Relaxed structures: Im-3m K(110) on P-6m2 InSe(0001)

8 cells of K(110) on 11 of InSe(0001), with [001] along [5-4-10]; the film is strained by +1.7% and −4.6% in the plane and −0.1% along its normal. The learned potential PET-MAD placed the film on the substrate, for up to three pairs of terminations. DFT then relaxed up to 6 Å on each side of the interface, with the rest of the substrate held and the rest of the film rigid, and the same atoms of each slab alone.

The interface (In88K32Se88), relaxed in r2SCAN+rVV10:
208
Lattice="-2.013 10.4598 0 -14.0909 -3.4866 0 0 0 57.6" pbc="T T F"
Se -14.086 -3.48 6.54
Se -12.073 0.007 6.54
Se -8.047 0.007 6.54
Se -4.021 0.007 6.54
Se -14.086 3.493 6.54
Se -10.06 3.493 6.54
Se -6.034 3.493 6.54
Se -2.008 3.493 6.54
Se -12.073 6.98 6.54
Se -8.047 6.98 6.54
Se -4.021 6.98 6.54
In -14.086 -1.156 7.812
In -10.06 -1.156 7.812
In -6.034 -1.156 7.812
In -12.073 2.331 7.812
In -8.047 2.331 7.812
In -4.021 2.331 7.812
In -14.086 5.817 7.812
In -10.06 5.817 7.812
In -6.034 5.817 7.812
In -2.008 5.817 7.812
In -4.021 9.304 7.812
In -14.091 -1.162 10.601
In -10.065 -1.162 10.601
In -6.039 -1.162 10.601
In -12.078 2.324 10.601
In -8.052 2.324 10.601
In -4.026 2.324 10.601
In -14.091 5.811 10.601
In -10.065 5.811 10.601
In -6.039 5.811 10.601
In -2.013 5.811 10.601
In -4.026 9.298 10.601
Se -12.078 0 11.869
Se -8.052 0 11.869
Se -4.026 0 11.869
Se 0 0 11.869
Se -14.091 3.487 11.869
Se -10.065 3.487 11.869
Se -6.039 3.487 11.869
Se -2.013 3.487 11.869
Se -12.078 6.973 11.869
Se -8.052 6.973 11.869
Se -4.026 6.973 11.869
Se -12.078 -2.324 14.991
Se -14.091 1.162 14.991
Se -10.065 1.162 14.991
Se -6.039 1.162 14.991
Se -2.013 1.162 14.991
Se -12.078 4.649 14.991
Se -8.052 4.649 14.991
Se -4.026 4.649 14.991
Se -10.065 8.135 14.991
Se -6.039 8.135 14.991
Se -2.013 8.135 14.991
In -12.078 0 16.259
In -8.052 0 16.259
In -4.026 0 16.259
In 0 0 16.259
In -14.091 3.487 16.259
In -10.065 3.487 16.259
In -6.039 3.487 16.259
In -2.013 3.487 16.259
In -12.078 6.973 16.259
In -8.052 6.973 16.259
In -4.026 6.973 16.259
In -12.078 0 19.046
In -8.052 0 19.046
In -4.026 0 19.046
In 0 0 19.046
In -14.091 3.487 19.046
In -10.065 3.487 19.046
In -6.039 3.487 19.046
In -2.013 3.487 19.046
In -12.078 6.973 19.046
In -8.052 6.973 19.046
In -4.026 6.973 19.046
Se -12.078 -2.324 20.314
Se -14.091 1.162 20.314
Se -10.065 1.162 20.314
Se -6.039 1.162 20.314
Se -2.013 1.162 20.314
Se -12.078 4.649 20.314
Se -8.052 4.649 20.314
Se -4.026 4.649 20.314
Se -10.065 8.135 20.314
Se -6.039 8.135 20.314
Se -2.013 8.135 20.314
Se -12.078 0 23.436
Se -8.052 0 23.436
Se -4.026 0 23.436
Se 0 0 23.436
Se -14.091 3.487 23.436
Se -10.065 3.487 23.436
Se -6.039 3.487 23.436
Se -2.013 3.487 23.436
Se -12.078 6.973 23.436
Se -8.052 6.973 23.436
Se -4.026 6.973 23.436
In -14.091 -1.162 24.704
In -10.065 -1.162 24.704
In -6.039 -1.162 24.704
In -12.078 2.324 24.704
In -8.052 2.324 24.704
In -4.026 2.324 24.704
In -14.091 5.811 24.704
In -10.065 5.811 24.704
In -6.039 5.811 24.704
In -2.013 5.811 24.704
In -4.026 9.298 24.704
In -14.091 -1.162 27.492
In -10.065 -1.162 27.492
In -6.039 -1.162 27.492
In -12.078 2.324 27.492
In -8.052 2.324 27.492
In -4.026 2.324 27.492
In -14.091 5.811 27.492
In -10.065 5.811 27.492
In -6.039 5.811 27.492
In -2.013 5.811 27.492
In -4.026 9.298 27.492
Se -12.078 0 28.759
Se -8.052 0 28.759
Se -4.026 0 28.759
Se 0 0 28.759
Se -14.091 3.487 28.759
Se -10.065 3.487 28.759
Se -6.039 3.487 28.759
Se -2.013 3.487 28.759
Se -12.078 6.973 28.759
Se -8.052 6.973 28.759
Se -4.026 6.973 28.759
Se -12.078 -2.324 31.881
Se -14.091 1.162 31.881
Se -10.065 1.162 31.881
Se -6.039 1.162 31.881
Se -2.013 1.162 31.881
Se -12.078 4.649 31.881
Se -8.052 4.649 31.881
Se -4.026 4.649 31.881
Se -10.065 8.135 31.881
Se -6.039 8.135 31.881
Se -2.013 8.135 31.881
In -12.075 -0.001 33.086
In -8.021 -0.013 33.094
In -14.119 3.502 33.09
In -10.036 3.505 33.084
In -6.032 3.483 33.102
In -2.046 3.471 33.095
In -12.051 6.99 33.089
In -2.039 10.441 33.103
In -4.034 -0.015 33.263
In -8.021 6.975 33.313
In -4.064 6.98 33.332
In -12.051 0.014 35.879
In -7.936 -0.048 35.893
In -2.006 3.432 35.879
In -5.965 3.468 35.898
In -14.092 3.554 35.873
In -9.982 3.562 35.866
In -12.043 7.056 35.878
In -2.078 10.348 35.91
In -3.912 -0.617 36.05
In -4.541 7.133 36.226
In -7.526 7.283 36.164
Se -5.952 1.115 37.143
Se -12.121 -2.306 37.22
Se -14.019 1.227 37.182
Se -10.022 1.171 37.179
Se -1.926 1.168 37.231
Se -8.032 4.636 37.19
Se -12.031 4.718 37.183
Se -10.089 8.125 37.23
Se -1.976 8.053 37.246
Se -3.937 4.435 37.289
K -9.898 -1.136 39.543
K -3.924 -0.15 39.462
K -11.872 2.575 39.55
K -7.114 2.748 39.641
K -14.344 5.866 39.565
K -0.59 2.776 39.666
K -3.883 6.387 39.74
K -8.419 6.616 39.746
Se -6.208 5.138 41.54
K -4.379 3.081 43.148
K -7.159 -0.65 43.486
K -0.674 0.484 43.538
K -15.155 2.732 43.473
K -8.473 4.13 43.49
K -12.253 6.245 43.523
K -5.6 7.482 43.519
K -11.492 0.458 43.57
K -10.945 -1.848 47.363
K -3.9 -0.105 47.363
K -7.926 1.639 47.363
K -11.952 3.382 47.363
K -0.88 3.382 47.363
K -4.906 5.125 47.363
K -8.932 6.868 47.363
K -1.887 8.612 47.363
K -7.421 -0.978 51.102
K -11.447 0.766 51.102
K -0.376 0.766 51.102
K -4.402 2.509 51.102
K -8.428 4.252 51.102
K -12.454 5.996 51.102
K -1.382 5.996 51.102
K -5.408 7.739 51.102

The strained slab of Im-3m K(110) alone (K32), relaxed in r2SCAN+rVV10:
32
Lattice="-2.013 10.4598 0 -14.0909 -3.4866 0 0 0 25.6" pbc="T T F"
K -10.548 -1.947 7.224
K -14.543 -0.13 7.232
K -3.463 -0.141 7.212
K -7.509 1.525 7.2
K -11.517 3.339 7.229
K -15.567 5.014 7.217
K -4.515 5.018 7.213
K -8.51 6.845 7.218
K -8.344 4.134 10.95
K -5.337 7.631 10.93
K -7.349 -1.088 10.96
K -11.379 0.634 10.952
K -0.307 0.651 10.953
K -4.333 2.377 10.956
K -12.385 5.872 10.966
K -1.326 5.886 10.973
K -10.878 -1.965 14.661
K -3.832 -0.222 14.661
K -7.858 1.521 14.661
K -11.884 3.265 14.661
K -0.813 3.265 14.661
K -4.839 5.008 14.661
K -8.865 6.751 14.661
K -1.819 8.495 14.661
K -7.354 -1.095 18.4
K -11.38 0.648 18.4
K -0.308 0.648 18.4
K -4.334 2.392 18.4
K -8.36 4.135 18.4
K -12.386 5.878 18.4
K -1.315 5.878 18.4
K -5.341 7.622 18.4
